Relaxed point defects in TlSbO3 (R3m)

Each is one defect in a periodic cell, named by the atoms that it adds and removes. Nearby atoms may have rearranged, and its site needn't be the most stable one. Unless it was free, the lattice is the bulk crystal's, which may come from another functional.

Sb in place of one O atom (O47Sb17Tl16, charge +3), loosely relaxed in r2SCAN:
80
Lattice="-7.456 -4.3047 6.1364 0 8.6095 6.1364 -7.456 4.3047 -6.1364" pbc="T T T"
O -5.206 2.923 -2.82
O -9.755 3.016 -2.766
O -7.515 6.993 -2.76
O -6.037 5.107 -1.281
O -7.479 2.545 -1.241
O -8.872 5.1 -1.213
Sb -5.62 3.187 -0.886
Sb -9.309 3.203 -0.813
Sb -7.456 6.435 -0.832
O -12.605 1.308 -0.589
O -5.209 1.276 -0.455
O -2.333 1.324 -0.512
O -3.75 3.746 -0.476
O -11.194 3.797 -0.513
O -6.066 7.793 -0.455
O -7.38 10.323 -0.546
O -9.764 1.312 -0.414
O -8.882 7.841 -0.406
Tl -7.581 0.092 0.171
Sb -10.81 8.318 0.931
O -3.679 -0.597 1.026
O -6.084 3.478 1.03
O -1.392 3.472 1.026
O -11.193 -0.5 1.059
O -13.399 3.444 1.115
O -8.95 3.463 1.119
O -7.487 5.96 1.102
O -5.146 9.89 1.059
Tl -11.188 5.013 1.979
Tl -5.126 7.347 2.039
Tl -3.714 4.192 2.141
Tl -13.231 1.008 2.229
Tl -1.901 1.154 2.205
Tl -5.442 1.253 2.248
Sb -7.487 4.274 2.183
Tl -7.427 10.73 2.246
Tl -10.03 1.521 2.517
Tl -8.138 7.658 2.967
O -1.421 5.127 3.227
O -9.756 -1.26 3.274
O -5.269 -1.264 3.326
O -7.506 2.614 3.296
O -13.497 5.142 3.313
O -6.05 5.102 3.307
O -8.832 5.241 3.322
O -11.105 9.123 3.287
O -3.734 9.144 3.324
O -8.879 0.815 4.836
Tl -3.758 1.928 4.798
O -11.16 4.763 4.757
O -12.561 7.251 4.838
O -5.181 7.258 4.829
O -2.27 7.305 4.844
O -7.466 -1.706 4.901
O -6.036 0.797 4.892
O -9.705 7.301 4.863
O -3.702 4.773 5.069
Sb -1.702 5.444 5.09
Sb -9.331 -1.078 5.231
Sb -12.989 5.347 5.249
Sb -5.694 5.389 5.208
Sb -3.764 8.61 5.233
Sb -5.618 -1.097 5.312
Sb -7.448 2.138 5.251
Sb -9.337 5.371 5.259
Sb -11.168 8.587 5.272
Tl -11.186 2.109 5.489
O -8.834 3.501 5.643
O -6.007 3.482 5.665
O -7.479 6.033 5.668
O -7.415 1.614 7.176
O -4.967 5.474 7.182
O -9.804 5.633 7.163
Tl -9.369 3.238 8.25
Sb -7.413 -0.038 8.29
Sb -11.197 6.477 8.316
Tl -7.574 6.21 8.534
Sb -3.798 6.6 8.502
Tl -6.183 3.323 8.691
Tl -7.483 4.357 11.968

Sb in place of one O atom (O47Sb17Tl16, charge +5), loosely relaxed in r2SCAN:
80
Lattice="-7.456 -4.3047 6.1364 0 8.6095 6.1364 -7.456 4.3047 -6.1364" pbc="T T T"
O -5.181 2.921 -2.808
O -9.776 2.986 -2.745
O -7.55 7.027 -2.733
O -6.008 5.123 -1.293
O -7.456 2.534 -1.242
O -8.832 5.081 -1.216
Sb -5.599 3.198 -0.882
Sb -9.281 3.176 -0.794
Sb -7.434 6.451 -0.831
O -12.578 1.323 -0.623
O -2.286 1.315 -0.48
O -11.164 3.827 -0.528
O -3.727 3.761 -0.463
O -6.036 7.783 -0.461
O -7.414 10.265 -0.524
O -9.757 1.309 -0.386
O -5.141 1.306 -0.408
O -8.932 7.861 -0.356
Tl -7.591 0.105 0.155
O -6.072 3.503 1.035
O -1.372 3.46 1.026
O -3.606 -0.672 1.063
O -11.199 -0.484 1.068
O -8.922 3.44 1.141
O -7.495 5.968 1.09
O -5.152 9.92 1.072
O -13.364 3.418 1.152
Tl -11.152 4.898 2.049
Tl -1.722 1.026 2.085
Tl -3.713 4.084 2.148
Tl -5.268 7.448 2.088
Tl -13.318 0.92 2.183
Tl -5.484 1.255 2.229
Sb -7.473 4.295 2.191
Tl -7.415 10.792 2.218
Tl -10.116 1.514 2.546
Tl -8.494 7.77 2.677
O -1.441 5.132 3.131
O -11.083 9.107 3.227
O -9.731 -1.244 3.278
O -7.406 2.655 3.348
O -6.003 5.118 3.305
O -13.522 5.179 3.336
O -8.811 5.247 3.327
O -3.662 9.152 3.348
O -5.33 -1.22 3.354
Tl -3.545 1.766 4.567
O -8.884 0.834 4.845
O -11.143 4.736 4.78
O -12.53 7.232 4.841
O -5.203 7.383 4.848
O -7.45 -1.651 4.914
O -2.286 7.207 4.891
O -9.693 7.319 4.853
O -5.968 0.854 4.953
Sb -1.685 5.352 4.992
Sb -9.318 -1.066 5.234
O -3.669 4.824 5.156
Sb -5.711 5.566 5.153
Sb -5.604 -1.07 5.345
Sb -7.449 2.11 5.26
Sb -12.978 5.331 5.272
Sb -9.322 5.391 5.25
Sb -11.148 8.596 5.273
Sb -3.714 8.626 5.264
Tl -11.171 2.098 5.651
O -8.731 3.541 5.677
O -5.882 3.605 5.734
O -7.479 6.068 5.699
Sb -4.136 3.629 6.793
O -7.347 1.631 7.181
O -4.931 5.516 7.192
O -9.796 5.646 7.157
Tl -9.415 3.267 8.236
Sb -7.393 -0.046 8.277
Sb -11.177 6.487 8.326
Tl -7.589 6.206 8.543
Sb -3.868 6.6 8.589
Tl -6.296 3.295 8.892
Tl -7.453 4.345 11.755

Sb in place of one O atom (O47Sb17Tl16, charge -1), loosely relaxed in r2SCAN:
80
Lattice="-7.456 -4.3047 6.1364 0 8.6095 6.1364 -7.456 4.3047 -6.1364" pbc="T T T"
O -5.242 3.015 -2.872
O -7.346 6.879 -2.856
O -9.695 2.937 -2.831
O -7.457 2.687 -1.262
O -8.905 5.139 -1.251
O -6.021 5.149 -1.282
Sb -9.327 3.225 -0.883
Sb -5.59 3.258 -0.901
Sb -7.457 6.474 -0.895
O -8.881 7.797 -0.577
O -9.782 1.326 -0.476
O -2.317 1.348 -0.487
O -5.172 1.355 -0.524
O -11.192 3.755 -0.497
O -3.739 3.791 -0.473
O -6.051 7.798 -0.468
O -12.637 1.314 -0.422
O -7.456 10.289 -0.36
Tl -14.81 -0.013 0.095
O -1.377 3.385 0.937
O -6.019 3.554 1.04
O -11.235 -0.514 1.059
O -3.812 -0.491 1.098
O -13.461 3.431 1.05
O -8.888 3.502 1.06
O -7.456 5.981 1.065
O -5.178 9.932 1.063
O -9.755 9.954 1.102
Tl -5.832 0.882 2.109
Tl -9.203 1.044 2.147
Sb -7.458 4.335 2.182
Tl -11.163 4.49 2.176
Tl -5.316 7.345 2.172
Tl -9.391 7.456 2.189
Tl -1.913 1.064 2.278
Tl -7.41 10.086 2.468
Tl -12.419 1.463 2.586
Tl -4.085 3.322 2.603
Sb -2.286 5.632 2.616
O -9.826 -1.317 3.305
O -7.472 2.694 3.314
O -5.985 5.07 3.326
O -3.668 9.12 3.322
O -5.113 -1.35 3.356
O -13.568 5.149 3.365
O -8.866 5.118 3.353
O -11.185 9.137 3.354
O -7.449 -1.716 4.793
O -8.903 0.828 4.826
O -6.029 0.789 4.78
O -11.217 4.781 4.844
O -5.131 7.275 4.848
O -9.811 7.247 4.869
O -12.696 7.313 4.881
O -3.812 4.771 5.063
O -2.216 7.451 5.075
Sb -9.327 -1.1 5.211
Sb -5.611 -1.105 5.249
Sb -7.451 2.151 5.227
Sb -9.361 5.341 5.282
Sb -13.086 5.386 5.267
Sb -5.632 5.385 5.307
Sb -1.898 5.457 5.323
Sb -11.224 8.606 5.272
Sb -3.733 8.65 5.289
Tl -7.484 8.565 5.362
Tl -3.747 2.124 5.635
O -6.068 3.495 5.636
O -8.878 3.476 5.726
O -7.493 5.941 5.659
Tl -11.089 2.113 5.776
O -7.293 1.626 7.092
O -9.816 5.596 7.204
O -5.219 5.675 7.262
Sb -7.436 -0.053 8.246
Tl -5.43 3.151 8.285
Sb -11.238 6.46 8.321
Sb -3.728 6.464 8.346
Tl -7.413 6.791 8.262
Tl -8.541 4.021 8.772

Sb in place of one O atom (O47Sb17Tl16, charge +2, atomic moments summing to 0.8 μB), loosely relaxed in r2SCAN:
80
Lattice="-7.456 -4.3047 6.1364 0 8.6095 6.1364 -7.456 4.3047 -6.1364" pbc="T T T"
O -5.188 2.941 -2.819
O -9.696 3.006 -2.757
O -7.498 6.986 -2.774
O -7.451 2.565 -1.24
O -8.875 5.099 -1.22
O -6.042 5.113 -1.249
Sb -5.592 3.197 -0.875
Sb -9.298 3.204 -0.818
Sb -7.479 6.444 -0.832
O -7.283 10.409 -0.583
O -12.609 1.285 -0.504
O -5.158 1.296 -0.476
O -2.316 1.343 -0.485
O -11.18 3.806 -0.492
O -3.729 3.768 -0.462
O -6.084 7.817 -0.472
O -9.76 1.322 -0.394
O -8.896 7.813 -0.406
Tl -7.528 0.087 -0.074
O -3.662 -0.608 0.999
O -6.052 3.462 1.05
O -1.363 3.488 1.033
O -5.098 9.916 1.041
O -11.151 -0.512 1.078
O -13.386 3.469 1.103
O -8.928 3.459 1.113
O -7.494 5.935 1.097
Tl -11.2 5.064 1.945
Tl -5.353 7.44 2.108
Tl -5.579 1.096 2.192
Tl -1.959 1.166 2.228
Tl -3.713 4.179 2.181
Sb -7.473 4.263 2.189
Tl -13.11 1.084 2.292
Tl -7.384 10.701 2.267
Tl -9.958 1.536 2.525
Tl -8.434 7.665 2.831
O -9.755 -1.25 3.301
O -5.143 -1.341 3.347
O -7.517 2.603 3.305
O -6.038 5.085 3.298
O -1.36 5.144 3.271
O -13.453 5.174 3.291
O -8.838 5.208 3.327
O -3.73 9.153 3.324
O -11.121 9.054 3.371
Tl -3.791 1.902 4.702
O -2.216 7.403 4.716
O -11.138 4.736 4.759
O -12.516 7.243 4.813
O -5.175 7.258 4.847
O -7.445 -1.742 4.896
O -8.864 0.811 4.858
O -6.044 0.755 4.874
O -9.695 7.266 4.927
O -3.766 4.782 5.052
Sb -1.641 5.517 5.144
Sb -9.309 -1.079 5.246
Sb -12.949 5.357 5.235
Sb -5.707 5.378 5.207
Sb -3.728 8.606 5.229
Sb -5.585 -1.13 5.301
Sb -7.43 2.126 5.267
Sb -9.321 5.341 5.277
Sb -11.157 8.581 5.297
Tl -11.236 2.103 5.493
O -5.986 3.439 5.622
O -8.82 3.481 5.654
O -7.484 5.993 5.652
Sb -3.459 4.015 6.964
O -7.387 1.65 7.203
O -5.125 5.391 7.184
O -9.758 5.575 7.208
Tl -9.647 3.069 8.153
Sb -7.388 -0.019 8.3
Sb -11.164 6.469 8.329
Tl -7.526 6.498 8.414
Sb -3.692 6.496 8.461
Tl -6.48 3.447 8.92
Tl -7.489 4.414 12.114

Sb in place of one O atom (O47Sb17Tl16, charge +4, atomic moments summing to 0.7 μB), loosely relaxed in r2SCAN:
80
Lattice="-7.456 -4.3047 6.1364 0 8.6095 6.1364 -7.456 4.3047 -6.1364" pbc="T T T"
O -5.164 2.936 -2.808
O -9.751 2.986 -2.739
O -7.513 7.004 -2.748
O -5.999 5.128 -1.29
O -7.441 2.537 -1.237
O -8.82 5.065 -1.226
Sb -5.588 3.207 -0.881
Sb -9.271 3.168 -0.8
Sb -7.436 6.448 -0.834
O -12.575 1.324 -0.581
O -2.284 1.346 -0.492
O -11.154 3.824 -0.516
O -3.72 3.778 -0.467
O -6.034 7.784 -0.457
O -7.37 10.277 -0.515
O -9.746 1.302 -0.396
O -5.139 1.322 -0.418
O -8.927 7.791 -0.38
Tl -7.577 0.101 0.135
O -3.647 -0.619 1.044
O -6.063 3.495 1.038
O -1.377 3.477 1.038
O -11.18 -0.48 1.066
O -13.377 3.433 1.142
O -8.919 3.424 1.136
O -7.489 5.942 1.085
O -5.124 9.927 1.07
Tl -11.161 4.906 2.033
Tl -1.717 1.026 2.071
Tl -5.324 7.484 2.109
Tl -13.302 0.941 2.179
Tl -5.473 1.235 2.229
Tl -3.696 4.13 2.165
Sb -7.474 4.28 2.188
Tl -7.397 10.779 2.226
Tl -10.106 1.52 2.556
Tl -8.549 7.762 2.639
O -1.412 5.124 3.237
O -9.721 -1.223 3.276
O -7.418 2.645 3.348
O -6.018 5.115 3.289
O -13.497 5.177 3.332
O -8.818 5.228 3.325
O -11.119 9.077 3.255
O -3.664 9.17 3.339
O -5.257 -1.256 3.351
Tl -3.523 1.765 4.561
O -11.14 4.729 4.782
O -12.526 7.231 4.848
O -5.216 7.394 4.842
O -7.442 -1.643 4.908
O -8.882 0.845 4.853
O -5.968 0.847 4.948
O -9.697 7.307 4.859
O -2.306 7.251 4.861
O -3.744 4.802 5.111
Sb -1.7 5.372 5.115
Sb -5.727 5.568 5.134
Sb -9.31 -1.053 5.237
Sb -5.59 -1.074 5.334
Sb -7.44 2.115 5.269
Sb -12.968 5.332 5.275
Sb -9.322 5.383 5.251
Sb -11.148 8.597 5.268
Sb -3.715 8.645 5.253
Tl -11.183 2.104 5.667
O -8.743 3.533 5.675
O -5.933 3.579 5.717
O -7.491 6.067 5.687
Sb -4.18 3.644 6.768
O -7.362 1.632 7.196
O -4.992 5.508 7.159
O -9.783 5.639 7.163
Tl -9.473 3.21 8.245
Sb -7.401 -0.038 8.304
Sb -11.16 6.497 8.326
Tl -7.567 6.221 8.536
Sb -3.802 6.566 8.534
Tl -6.326 3.296 8.922
Tl -7.463 4.35 11.773

Sb in place of one Tl atom (O48Sb17Tl15, charge +2), loosely relaxed in r2SCAN:
80
Lattice="-7.456 -4.3047 6.1364 0 8.6095 6.1364 -7.456 4.3047 -6.1364" pbc="T T T"
O -9.834 2.963 -2.796
O -5.126 2.964 -2.8
O -7.476 6.98 -2.817
O -7.484 2.588 -1.288
O -8.96 5.136 -1.269
O -6.048 5.126 -1.303
Sb -9.352 3.21 -0.883
Sb -5.634 3.211 -0.876
Sb -7.5 6.456 -0.89
O -12.598 1.356 -0.571
O -2.33 1.323 -0.543
O -3.745 3.779 -0.512
O -6.064 7.786 -0.502
O -7.47 10.237 -0.542
O -9.72 1.309 -0.446
O -5.216 1.306 -0.412
O -11.2 3.824 -0.417
O -8.941 7.761 -0.441
Tl -7.372 0.006 0.096
Tl -11.058 6.413 0.175
O -3.762 -0.495 1.044
O -13.467 3.495 1.043
O -1.459 3.5 1.042
O -7.525 5.946 1.035
O -9.788 9.93 1.04
O -5.177 9.954 1.044
O -11.108 -0.407 1.091
O -8.944 3.389 1.074
O -6.089 3.45 1.058
Tl -13.264 0.914 2.084
Tl -1.65 0.954 2.133
Sb -7.537 4.304 2.131
Tl -7.464 10.945 2.126
Tl -3.733 4.518 2.201
Tl -5.468 7.5 2.194
Sb -9.206 1.011 2.587
Tl -4.831 1.443 2.552
Tl -11.277 3.54 2.554
Tl -8.686 7.954 2.558
O -9.73 -1.092 3.239
O -7.641 2.507 3.216
O -13.371 5.066 3.25
O -8.999 5.137 3.232
O -5.207 -1.253 3.258
O -6.146 5.031 3.339
O -1.392 5.128 3.317
O -11.146 9.077 3.271
O -3.691 9.196 3.323
O -8.904 0.839 4.651
O -7.481 -1.564 4.841
O -6.006 0.873 4.812
O -11.192 4.783 4.823
O -3.767 4.765 4.826
O -2.384 7.25 4.818
O -9.697 7.329 4.842
O -12.57 7.274 4.889
O -5.286 7.334 4.855
Sb -5.585 -1.042 5.226
Sb -7.415 2.193 5.247
Sb -13.058 5.372 5.239
Sb -9.329 5.407 5.202
Sb -5.623 5.379 5.24
Sb -11.153 8.636 5.239
Sb -3.78 8.607 5.248
Sb -9.353 -1.109 5.279
Sb -1.898 5.351 5.251
O -8.863 3.496 5.565
O -5.998 3.467 5.63
Tl -11.265 2.164 5.739
O -7.478 5.988 5.664
O -7.53 1.592 7.115
O -9.789 5.686 7.139
O -5.183 5.656 7.162
Sb -7.451 -0.008 8.31
Sb -11.2 6.493 8.274
Sb -3.762 6.455 8.301
Tl -9.298 3.249 8.362
Tl -5.749 3.282 8.482
Tl -7.442 5.998 8.516
Tl -7.474 4.268 11.505
